Relaxed structures from a DFT study of the bcc Mo(110) / 7.1 F atoms per nm² / bcc W(110) junction

They can include metastable forms and reference structures, such as a clean host or a free molecule. Learned potentials proposed many of the starting structures, and made any amorphous part.

The stack (F4Mo39W39), relaxed in r2SCAN under constraints:
82
Lattice="7.7401 0 0 2.58 7.2975 0 0 0 34" pbc="T T F"
Mo 3.87 0 6.5
Mo 1.29 0.912 6.5
Mo 6.45 1.824 6.5
Mo 3.87 2.737 6.5
Mo 1.29 3.649 6.5
Mo 6.45 4.561 6.5
Mo 3.87 5.473 6.5
Mo 9.03 6.385 6.5
Mo 0 0 8.722
Mo 5.16 0.912 8.722
Mo 2.58 1.824 8.722
Mo 7.74 2.737 8.722
Mo 5.16 3.649 8.722
Mo 2.58 4.561 8.722
Mo 7.74 5.473 8.722
Mo 5.16 6.385 8.722
Mo 9.027 3.655 10.924
Mo 6.454 4.554 10.94
Mo 9.046 6.386 10.929
Mo 6.454 7.296 10.944
Mo 1.3 0.915 10.956
Mo 6.452 1.815 10.964
Mo 3.87 2.732 10.951
Mo 3.886 5.474 10.961
Mo 2.547 1.869 13.11
Mo 7.754 5.422 13.114
Mo 5.238 0.86 13.157
Mo 7.757 2.723 13.175
Mo 5.162 3.646 13.206
Mo 2.574 4.559 13.155
Mo 5.16 6.323 13.185
Mo 2.591 7.271 13.193
F 3.508 0.672 14.615
Mo 6.607 1.824 15.409
Mo 3.789 2.848 15.394
Mo 1.287 3.634 15.405
Mo 6.405 4.531 15.386
Mo 3.832 5.423 15.443
Mo 9.075 6.332 15.373
Mo 1.238 0.893 15.498
F 7.109 6.507 16.077
F 4.923 1.634 16.613
W 7.713 2.735 17.744
W 5.1 3.608 17.736
W 2.479 4.497 17.729
W 7.761 5.371 17.736
W 10.242 7.254 17.683
W 2.453 1.852 17.797
W 4.915 6.266 17.772
F 3.941 0.259 17.933
W 1.213 0.903 19.989
W 6.375 1.798 19.957
W 3.822 2.744 20.014
W 8.965 3.625 20.012
W 6.396 4.546 19.959
W 3.805 5.457 19.979
W 8.976 6.366 19.973
W 3.825 0.003 20.059
W 5.087 0.89 22.23
W 2.504 1.805 22.241
W 7.657 2.712 22.22
W 5.092 3.635 22.229
W 2.503 4.538 22.238
W 7.67 5.449 22.233
W 5.093 6.37 22.231
W 10.249 7.273 22.23
W 1.22 0.895 24.481
W 6.38 1.808 24.481
W 3.8 2.72 24.481
W 8.96 3.632 24.481
W 6.38 4.544 24.481
W 3.8 5.456 24.481
W 8.96 6.369 24.481
W 6.38 7.281 24.481
W 5.09 0.895 26.727
W 2.51 1.808 26.727
W 7.67 2.72 26.727
W 5.09 3.632 26.727
W 2.51 4.544 26.727
W 7.67 5.456 26.727
W 5.09 6.369 26.727
W 10.25 7.281 26.727

The stack (F4Mo40W40), relaxed in r2SCAN under constraints:
84
Lattice="7.7401 0 0 2.58 7.2975 0 0 0 34" pbc="T T F"
Mo 3.87 0 6.5
Mo 1.29 0.912 6.5
Mo 6.45 1.824 6.5
Mo 3.87 2.737 6.5
Mo 1.29 3.649 6.5
Mo 6.45 4.561 6.5
Mo 3.87 5.473 6.5
Mo 9.03 6.385 6.5
Mo 0 0 8.722
Mo 5.16 0.912 8.722
Mo 2.58 1.824 8.722
Mo 7.74 2.737 8.722
Mo 5.16 3.649 8.722
Mo 2.58 4.561 8.722
Mo 7.74 5.473 8.722
Mo 5.16 6.385 8.722
Mo 3.884 0.011 10.893
Mo 1.233 0.951 10.947
Mo 6.444 1.861 10.949
Mo 3.88 5.45 10.941
Mo 3.863 2.748 10.989
Mo 1.306 3.615 10.96
Mo 6.481 4.511 10.968
Mo 9.041 6.351 10.98
Mo 5.23 6.418 12.782
Mo 7.664 0.078 13.073
Mo 5.197 1.005 13.11
Mo 7.866 5.32 13.11
Mo 2.499 1.906 13.191
Mo 5.106 3.447 13.31
Mo 2.495 4.441 13.329
Mo 7.753 2.671 13.412
F 5.932 5.243 14.346
F 3.618 6.065 14.31
F 2.691 0.323 14.622
F 7.593 6.791 14.63
Mo 6.445 1.738 15.923
Mo 3.847 2.698 15.915
Mo 1.265 3.506 15.874
Mo 1.183 0.861 16.13
Mo 6.465 4.277 16.144
Mo 8.98 6.17 16.171
Mo 3.815 5.23 16.259
Mo 6.387 7.141 16.372
W 5.12 0.774 18.307
W 2.521 1.69 18.283
W 7.706 2.572 18.307
W 5.139 3.462 18.301
W 2.538 4.378 18.305
W 7.724 5.284 18.313
W 10.269 7.16 18.291
W 5.113 6.215 18.352
W 1.254 0.748 20.554
W 6.419 1.664 20.559
W 3.828 2.573 20.553
W 1.244 3.482 20.56
W 6.404 4.395 20.559
W 3.818 5.304 20.565
W 8.988 6.224 20.554
W 6.413 7.138 20.563
W 5.121 0.749 22.805
W 2.541 1.662 22.802
W 7.7 2.573 22.8
W 5.121 3.484 22.802
W 2.541 4.397 22.803
W 7.701 5.309 22.803
W 5.12 6.221 22.807
W 2.54 7.135 22.804
W 1.25 0.749 25.053
W 6.41 1.661 25.053
W 3.83 2.573 25.053
W 1.25 3.485 25.053
W 6.41 4.397 25.053
W 3.83 5.31 25.053
W 8.99 6.222 25.053
W 6.41 7.134 25.053
W 5.12 0.749 27.299
W 2.54 1.661 27.299
W 7.7 2.573 27.299
W 5.12 3.485 27.299
W 2.54 4.397 27.299
W 7.7 5.31 27.299
W 5.12 6.222 27.299
W 2.54 7.134 27.299

One of the parted halves (F4Mo6W40), relaxed in r2SCAN with the first 16 atoms held:
50
Lattice="7.7401 0 0 2.58 7.2975 0 0 0 34" pbc="T T F"
W 3.811 0.016 24.539
W 1.231 0.928 24.539
W 6.391 1.84 24.539
W 3.811 2.752 24.539
W 8.971 3.664 24.539
W 6.391 4.576 24.539
W 3.811 5.489 24.539
W 8.971 6.401 24.539
W 7.681 0.016 26.785
W 5.101 0.928 26.785
W 2.521 1.84 26.785
W 7.681 2.752 26.785
W 5.101 3.664 26.785
W 2.521 4.576 26.785
W 7.681 5.489 26.785
W 5.101 6.401 26.785
F 3.244 6.67 14.109
F 7.833 1.862 14.252
F 3.14 3.982 14.273
F 7 5.997 14.28
Mo 1.296 0.748 15.586
Mo 6.341 2.025 15.649
Mo 3.855 5.439 15.615
Mo 3.759 0.115 15.69
Mo 3.829 2.675 15.694
Mo 6.341 4.604 15.673
W 7.706 0.013 17.732
W 7.673 2.765 17.749
W 5.119 0.91 17.807
W 2.508 1.878 17.814
W 5.076 3.655 17.831
W 2.524 4.609 17.798
W 7.681 5.468 17.813
W 5.122 6.415 17.817
W 1.222 0.925 20.034
W 6.4 1.842 20.036
W 6.4 4.579 20.045
W 3.799 5.487 20.039
W 8.973 6.407 20.049
W 3.811 0.018 20.056
W 3.808 2.747 20.051
W 8.969 3.663 20.052
W 7.682 0.015 22.283
W 5.103 0.931 22.295
W 2.52 1.839 22.295
W 7.683 2.753 22.283
W 5.1 3.665 22.288
W 2.521 4.575 22.285
W 7.683 5.492 22.29
W 5.103 6.401 22.286

One of the parted halves (FMo32), relaxed in r2SCAN with the first 16 atoms held:
33
Lattice="7.7401 0 0 2.58 7.2975 0 0 0 34" pbc="T T F"
Mo 3.87 0 6.5
Mo 1.29 0.912 6.5
Mo 6.45 1.824 6.5
Mo 3.87 2.737 6.5
Mo 1.29 3.649 6.5
Mo 6.45 4.561 6.5
Mo 3.87 5.473 6.5
Mo 9.03 6.385 6.5
Mo 0 0 8.722
Mo 5.16 0.912 8.722
Mo 2.58 1.824 8.722
Mo 7.74 2.737 8.722
Mo 5.16 3.649 8.722
Mo 2.58 4.561 8.722
Mo 7.74 5.473 8.722
Mo 5.16 6.385 8.722
Mo 6.456 1.818 10.942
Mo 9.026 3.652 10.93
Mo 6.449 4.556 10.949
Mo 3.873 5.465 10.943
Mo 9.038 6.387 10.948
Mo 1.304 0.908 10.963
Mo 3.872 2.726 10.964
Mo 6.452 7.295 10.973
Mo 7.686 0.006 13.067
Mo 5.206 0.874 13.119
Mo 2.54 1.884 13.094
Mo 7.755 2.702 13.076
Mo 5.172 3.699 13.066
Mo 2.604 4.537 13.076
Mo 7.796 5.394 13.062
Mo 5.177 6.329 13.123
F 3.444 0.591 14.544

One of the parted halves (F2Mo32), relaxed in r2SCAN with the first 16 atoms held:
34
Lattice="7.7401 0 0 2.58 7.2975 0 0 0 34" pbc="T T F"
Mo 3.87 0 6.5
Mo 1.29 0.912 6.5
Mo 6.45 1.824 6.5
Mo 3.87 2.737 6.5
Mo 1.29 3.649 6.5
Mo 6.45 4.561 6.5
Mo 3.87 5.473 6.5
Mo 9.03 6.385 6.5
Mo 0 0 8.722
Mo 5.16 0.912 8.722
Mo 2.58 1.824 8.722
Mo 7.74 2.737 8.722
Mo 5.16 3.649 8.722
Mo 2.58 4.561 8.722
Mo 7.74 5.473 8.722
Mo 5.16 6.385 8.722
Mo 6.459 1.83 10.935
Mo 3.873 2.72 10.947
Mo 9.028 3.665 10.947
Mo 6.442 4.555 10.935
Mo 1.295 0.914 10.962
Mo 3.865 5.472 10.962
Mo 9.033 6.389 10.967
Mo 6.448 7.294 10.967
Mo 7.646 0.051 13.102
Mo 5.161 0.958 13.107
Mo 2.523 1.905 13.104
Mo 7.74 2.664 13.07
Mo 5.162 3.721 13.07
Mo 2.638 4.481 13.103
Mo 7.74 5.429 13.107
Mo 5.256 6.335 13.103
F 3.416 0.632 14.565
F 9.483 5.754 14.564

One of the parted halves (Mo32), relaxed in r2SCAN with the first 16 atoms held:
32
Lattice="7.7401 0 0 2.58 7.2975 0 0 0 34" pbc="T T F"
Mo 3.87 0 6.5
Mo 1.29 0.912 6.5
Mo 6.45 1.824 6.5
Mo 3.87 2.737 6.5
Mo 1.29 3.649 6.5
Mo 6.45 4.561 6.5
Mo 3.87 5.473 6.5
Mo 9.03 6.385 6.5
Mo 0 0 8.722
Mo 5.16 0.912 8.722
Mo 2.58 1.824 8.722
Mo 7.74 2.737 8.722
Mo 5.16 3.649 8.722
Mo 2.58 4.561 8.722
Mo 7.74 5.473 8.722
Mo 5.16 6.385 8.722
Mo 3.869 0 10.951
Mo 1.291 0.912 10.95
Mo 6.449 1.824 10.951
Mo 3.871 2.737 10.951
Mo 1.289 3.648 10.951
Mo 6.451 4.562 10.951
Mo 3.87 5.472 10.951
Mo 9.031 6.385 10.951
Mo 0.001 0 13.075
Mo 5.159 0.912 13.075
Mo 2.581 1.825 13.075
Mo 7.739 2.735 13.074
Mo 5.161 3.65 13.075
Mo 2.579 4.559 13.075
Mo 7.741 5.474 13.074
Mo 5.159 6.384 13.075

One of the parted halves (F4Mo6W40), relaxed in r2SCAN with the first 16 atoms held:
50
Lattice="7.7401 0 0 2.58 7.2975 0 0 0 34" pbc="T T F"
W 3.811 0.016 24.539
W 1.231 0.928 24.539
W 6.391 1.84 24.539
W 3.811 2.752 24.539
W 8.971 3.664 24.539
W 6.391 4.576 24.539
W 3.811 5.489 24.539
W 8.971 6.401 24.539
W 7.681 0.016 26.785
W 5.101 0.928 26.785
W 2.521 1.84 26.785
W 7.681 2.752 26.785
W 5.101 3.664 26.785
W 2.521 4.576 26.785
W 7.681 5.489 26.785
W 5.101 6.401 26.785
F 6.971 3.398 14.113
F 7.529 0.908 14.251
F 3.197 4.068 14.283
F 7.065 6.086 14.275
Mo 1.278 0.744 15.649
Mo 6.328 2.023 15.587
Mo 6.349 4.628 15.616
Mo 3.791 0.097 15.694
Mo 3.864 2.653 15.69
Mo 3.858 5.464 15.673
W 7.688 0.004 17.75
W 7.656 2.756 17.733
W 5.114 0.891 17.814
W 2.502 1.86 17.807
W 5.079 3.652 17.817
W 2.521 4.599 17.813
W 7.677 5.457 17.798
W 5.126 6.412 17.831
W 1.222 0.927 20.036
W 6.399 1.844 20.035
W 8.969 3.66 20.05
W 6.403 4.579 20.039
W 3.802 5.487 20.045
W 3.813 0.022 20.051
W 3.81 2.751 20.056
W 8.973 6.403 20.052
W 7.679 0.015 22.283
W 5.102 0.929 22.295
W 2.519 1.838 22.295
W 7.681 2.753 22.283
W 5.099 3.664 22.286
W 2.519 4.574 22.29
W 7.681 5.49 22.286
W 5.102 6.401 22.288

One of the parted halves (FMo32), relaxed in r2SCAN with the first 16 atoms held:
33
Lattice="7.7401 0 0 2.58 7.2975 0 0 0 34" pbc="T T F"
Mo 3.87 0 6.5
Mo 1.29 0.912 6.5
Mo 6.45 1.824 6.5
Mo 3.87 2.737 6.5
Mo 1.29 3.649 6.5
Mo 6.45 4.561 6.5
Mo 3.87 5.473 6.5
Mo 9.03 6.385 6.5
Mo 0 0 8.722
Mo 5.16 0.912 8.722
Mo 2.58 1.824 8.722
Mo 7.74 2.737 8.722
Mo 5.16 3.649 8.722
Mo 2.58 4.561 8.722
Mo 7.74 5.473 8.722
Mo 5.16 6.385 8.722
Mo 6.445 1.828 10.93
Mo 3.868 2.733 10.948
Mo 1.292 3.641 10.942
Mo 6.457 4.564 10.947
Mo 6.456 7.292 10.941
Mo 1.292 0.902 10.963
Mo 3.871 5.471 10.973
Mo 9.043 6.381 10.962
Mo 7.699 0.061 13.094
Mo 5.175 0.879 13.076
Mo 2.591 1.876 13.066
Mo 7.764 2.714 13.075
Mo 5.213 3.572 13.061
Mo 2.596 4.505 13.121
Mo 7.687 5.481 13.065
Mo 5.204 6.35 13.119
F 3.445 6.068 14.542

One of the parted halves (F3Mo6W40), relaxed in r2SCAN with the first 16 atoms held:
49
Lattice="7.7401 0 0 2.58 7.2975 0 0 0 34" pbc="T T F"
W 3.811 0.016 24.539
W 1.231 0.928 24.539
W 6.391 1.84 24.539
W 3.811 2.752 24.539
W 8.971 3.664 24.539
W 6.391 4.576 24.539
W 3.811 5.489 24.539
W 8.971 6.401 24.539
W 7.681 0.016 26.785
W 5.101 0.928 26.785
W 2.521 1.84 26.785
W 7.681 2.752 26.785
W 5.101 3.664 26.785
W 2.521 4.576 26.785
W 7.681 5.489 26.785
W 5.101 6.401 26.785
F 7.681 1.372 14.18
F 3.198 4.088 14.27
F 7.01 5.974 14.269
Mo 1.29 0.766 15.649
Mo 6.34 1.999 15.647
Mo 3.742 0.11 15.663
Mo 3.888 2.655 15.663
Mo 6.358 4.594 15.68
Mo 3.85 5.467 15.681
W 7.701 0.001 17.753
W 5.125 0.911 17.796
W 2.507 1.855 17.797
W 7.671 2.766 17.752
W 5.08 3.654 17.83
W 2.527 4.601 17.808
W 7.684 5.463 17.808
W 5.132 6.409 17.831
W 1.228 0.927 20.038
W 6.402 1.84 20.037
W 6.405 4.578 20.046
W 3.805 5.486 20.046
W 3.815 0.018 20.05
W 3.815 2.748 20.05
W 8.973 3.659 20.05
W 8.976 6.405 20.05
W 7.682 0.015 22.285
W 5.105 0.929 22.295
W 2.522 1.838 22.295
W 7.685 2.752 22.285
W 5.101 3.663 22.288
W 2.523 4.575 22.288
W 7.684 5.49 22.288
W 5.106 6.402 22.288

One of the parted halves (F2Mo32), relaxed in r2SCAN with the first 16 atoms held:
34
Lattice="7.7401 0 0 2.58 7.2975 0 0 0 34" pbc="T T F"
Mo 3.87 0 6.5
Mo 1.29 0.912 6.5
Mo 6.45 1.824 6.5
Mo 3.87 2.737 6.5
Mo 1.29 3.649 6.5
Mo 6.45 4.561 6.5
Mo 3.87 5.473 6.5
Mo 9.03 6.385 6.5
Mo 0 0 8.722
Mo 5.16 0.912 8.722
Mo 2.58 1.824 8.722
Mo 7.74 2.737 8.722
Mo 5.16 3.649 8.722
Mo 2.58 4.561 8.722
Mo 7.74 5.473 8.722
Mo 5.16 6.385 8.722
Mo 6.449 1.82 10.928
Mo 1.289 3.645 10.929
Mo 6.458 4.553 10.936
Mo 1.303 0.894 10.984
Mo 3.868 2.721 10.958
Mo 3.872 5.464 10.971
Mo 9.048 6.38 10.957
Mo 6.453 7.29 10.97
Mo 5.221 3.634 13.036
Mo 7.733 5.407 13.035
Mo 7.635 0.074 13.103
Mo 5.206 0.824 13.125
Mo 2.54 1.945 13.104
Mo 7.771 2.688 13.089
Mo 2.643 4.487 13.129
Mo 5.237 6.272 13.169
F 3.381 0.632 14.551
F 3.426 6.142 14.553

One of the parted halves (F2Mo6W40), relaxed in r2SCAN with the first 16 atoms held:
48
Lattice="7.7401 0 0 2.58 7.2975 0 0 0 34" pbc="T T F"
W 3.811 0.016 24.539
W 1.231 0.928 24.539
W 6.391 1.84 24.539
W 3.811 2.752 24.539
W 8.971 3.664 24.539
W 6.391 4.576 24.539
W 3.811 5.489 24.539
W 8.971 6.401 24.539
W 7.681 0.016 26.785
W 5.101 0.928 26.785
W 2.521 1.84 26.785
W 7.681 2.752 26.785
W 5.101 3.664 26.785
W 2.521 4.576 26.785
W 7.681 5.489 26.785
W 5.101 6.401 26.785
F 7.669 1.366 14.182
F 7.068 5.992 14.279
Mo 1.305 0.822 15.648
Mo 6.326 2.02 15.644
Mo 3.747 0.132 15.659
Mo 3.864 2.685 15.701
Mo 6.375 4.61 15.655
Mo 3.947 5.43 15.759
W 7.692 0.007 17.755
W 5.114 0.916 17.79
W 2.494 1.849 17.81
W 7.668 2.764 17.758
W 2.521 4.584 17.797
W 7.685 5.462 17.811
W 5.117 6.39 17.806
W 5.084 3.641 17.853
W 1.227 0.922 20.036
W 6.402 1.839 20.04
W 8.973 3.662 20.049
W 6.397 4.582 20.043
W 3.801 5.487 20.047
W 8.973 6.405 20.044
W 3.818 0.023 20.06
W 3.811 2.75 20.057
W 7.679 0.015 22.286
W 5.1 0.926 22.291
W 2.518 1.84 22.3
W 7.681 2.75 22.283
W 5.1 3.663 22.289
W 2.519 4.576 22.288
W 7.684 5.487 22.291
W 5.102 6.401 22.289
